Relaxed structures from a DFT study of the reaction SiH4(g) → SiH3* + H* (dissociative adsorption; SiH3 goes to the Sn atom and H to the Si atom) at the two atoms of one dimer (bare Si and bare Sn) on clean Si(001)-2×1

They can include metastable forms and reference structures, such as a clean host or a free molecule. Learned potentials proposed many of the starting structures, and made any amorphous part.

A slab (H36Si112Sn), relaxed in r2SCAN+rVV10 with the first 64 atoms held:
149
Lattice="15.3748 0 0 0 15.3748 0 0 0 25" pbc="T T F"
H 1.922 0.789 6
H 5.766 0.789 6
H 9.609 0.789 6
H 13.453 0.789 6
H 1.922 3.055 6
H 5.766 3.055 6
H 9.609 3.055 6
H 13.453 3.055 6
H 1.922 4.633 6
H 5.766 4.633 6
H 9.609 4.633 6
H 13.453 4.633 6
H 1.922 6.899 6
H 5.766 6.899 6
H 9.609 6.899 6
H 13.453 6.899 6
H 1.922 8.476 6
H 5.766 8.476 6
H 9.609 8.476 6
H 13.453 8.476 6
H 1.922 10.742 6
H 5.766 10.742 6
H 9.609 10.742 6
H 13.453 10.742 6
H 1.922 12.32 6
H 5.766 12.32 6
H 9.609 12.32 6
H 13.453 12.32 6
H 1.922 14.586 6
H 5.766 14.586 6
H 9.609 14.586 6
H 13.453 14.586 6
Si 1.922 1.922 6.968
Si 5.766 1.922 6.968
Si 9.609 1.922 6.968
Si 13.453 1.922 6.968
Si 1.922 5.766 6.968
Si 5.766 5.766 6.968
Si 9.609 5.766 6.968
Si 13.453 5.766 6.968
Si 1.922 9.609 6.968
Si 5.766 9.609 6.968
Si 9.609 9.609 6.968
Si 13.453 9.609 6.968
Si 1.922 13.453 6.968
Si 5.766 13.453 6.968
Si 9.609 13.453 6.968
Si 13.453 13.453 6.968
Si 0 1.922 8.327
Si 3.844 1.922 8.327
Si 7.687 1.922 8.327
Si 11.531 1.922 8.327
Si 0 5.766 8.327
Si 3.844 5.766 8.327
Si 7.687 5.766 8.327
Si 11.531 5.766 8.327
Si 0 9.609 8.327
Si 3.844 9.609 8.327
Si 7.687 9.609 8.327
Si 11.531 9.609 8.327
Si 0 13.453 8.327
Si 3.844 13.453 8.327
Si 7.687 13.453 8.327
Si 11.531 13.453 8.327
Si 3.917 0 9.68
Si 7.678 0 9.682
Si 11.594 0 9.678
Si 15.359 0 9.689
Si 3.866 3.846 9.689
Si 7.645 3.842 9.684
Si 11.531 3.843 9.687
Si 15.309 3.843 9.682
Si 3.915 7.687 9.678
Si 7.679 7.687 9.683
Si 11.579 7.687 9.682
Si 15.336 7.687 9.682
Si 3.866 11.529 9.689
Si 7.645 11.532 9.684
Si 11.532 11.532 9.688
Si 15.309 11.532 9.682
Si 1.963 0 10.936
Si 9.644 0 10.938
Si 1.888 3.843 10.947
Si 1.944 7.687 10.91
Si 1.888 11.532 10.947
Si 9.583 3.869 10.981
Si 9.635 7.687 10.956
Si 9.583 11.504 10.981
Si 5.801 0 11.138
Si 13.479 0 11.139
Si 5.753 3.834 11.127
Si 13.418 3.833 11.126
Si 5.799 7.687 11.134
Si 13.461 7.688 11.143
Si 5.753 11.54 11.127
Si 13.418 11.543 11.126
Si 1.928 1.92 12.276
Si 9.616 1.917 12.271
Si 1.916 5.79 12.259
Si 9.595 5.793 12.311
Si 1.917 9.585 12.259
Si 9.595 9.581 12.311
Si 1.928 13.455 12.276
Si 9.616 13.456 12.27
Si 5.788 1.919 12.545
Si 13.427 1.919 12.547
Si 13.403 5.746 12.527
Si 5.832 5.751 12.523
Si 5.832 9.623 12.523
Si 13.403 9.63 12.527
Si 5.788 13.456 12.546
Si 13.427 13.457 12.548
Si 3.789 5.796 13.726
Si 3.789 9.581 13.726
Si 3.761 1.804 13.803
Si 11.416 1.792 13.825
Si 0.09 2.013 13.787
Si 7.804 2.023 13.813
Si 0.057 5.64 13.77
Si 7.815 5.737 13.828
Si 11.419 5.835 13.828
Si 11.419 9.542 13.827
Si 7.815 9.637 13.828
Si 0.058 9.733 13.769
Si 7.804 13.35 13.812
Si 0.09 13.36 13.787
Si 3.761 13.574 13.804
Si 11.416 13.585 13.825
Si 0.99 -0.001 14.54
Si 2.848 3.815 14.525
Si 10.52 3.819 14.496
Si 2.849 11.562 14.525
Si 10.519 11.558 14.496
Si 8.688 -0.001 14.552
Si 0.795 7.686 14.552
Si 3.15 7.689 14.982
Si 8.25 7.687 15.068
Si 0.622 3.838 15.227
Si 8.309 3.862 15.226
Si 0.623 11.535 15.226
Si 8.308 11.512 15.227
Si 3.218 0.002 15.266
Si 10.912 0.001 15.3
Sn 10.908 7.689 15.696
H 7.428 7.686 16.32
Si 3.927 7.685 17.202
H 4.751 6.467 17.404
H 4.761 8.897 17.404
H 2.8 7.69 18.166
